Relaxed surfaces of KAlZr2Ir2As2Pt2 (R-3m)

Miller indices refer to the conventional cell with roughly a = 4.3 Å, c = 36.4 Å. A slab's termination, or an adsorbate's site, needn't be the most stable one. Unless it was free, the lattice is the bulk crystal's, which may come from another functional.

A (0001) slab (2 Al, 4 As, 4 Ir, 2 K, 4 Pt and 4 Zr atoms), relaxed in r2SCAN:
20
Lattice="4.3297 0 0 0 7.4992 0 0 0 27.6885" pbc="T T F"
K 0 0.009 8.114
Pt 2.165 1.238 10.244
Pt 0 5.014 10.246
As 0 2.516 10.408
As 2.165 6.237 10.437
Zr 2.165 3.752 11.79
Zr 0 7.496 11.825
Ir 0 2.497 13.073
Ir 2.165 6.253 13.098
Al 2.165 1.25 13.844
Al 0 4.999 13.844
Ir 0 0.003 14.616
Ir 2.165 3.746 14.59
Zr 0 2.502 15.863
Zr 2.165 6.247 15.899
As 2.165 3.762 17.251
As 0 7.483 17.28
Pt 2.165 1.262 17.445
Pt 0 4.985 17.443
K 0 2.491 19.575

A (0001) slab (1 Al, 2 As, 2 Ir, 1 K, 2 Pt and 2 Zr atoms), relaxed in r2SCAN with the first 5 atoms held:
10
Lattice="4.3297 0 0 -2.1648 3.7496 0 0 0 25.2146" pbc="T T F"
Ir 2.165 1.25 10.608
Al 0 0 11.37
Ir 0 2.5 12.132
Zr 2.165 1.25 13.405
As 0 2.5 14.795
Pt 0 0 7.755
As 2.165 1.25 7.922
Zr 0 2.5 9.298
Pt 0 0 15.001
K 2.165 1.25 17.228
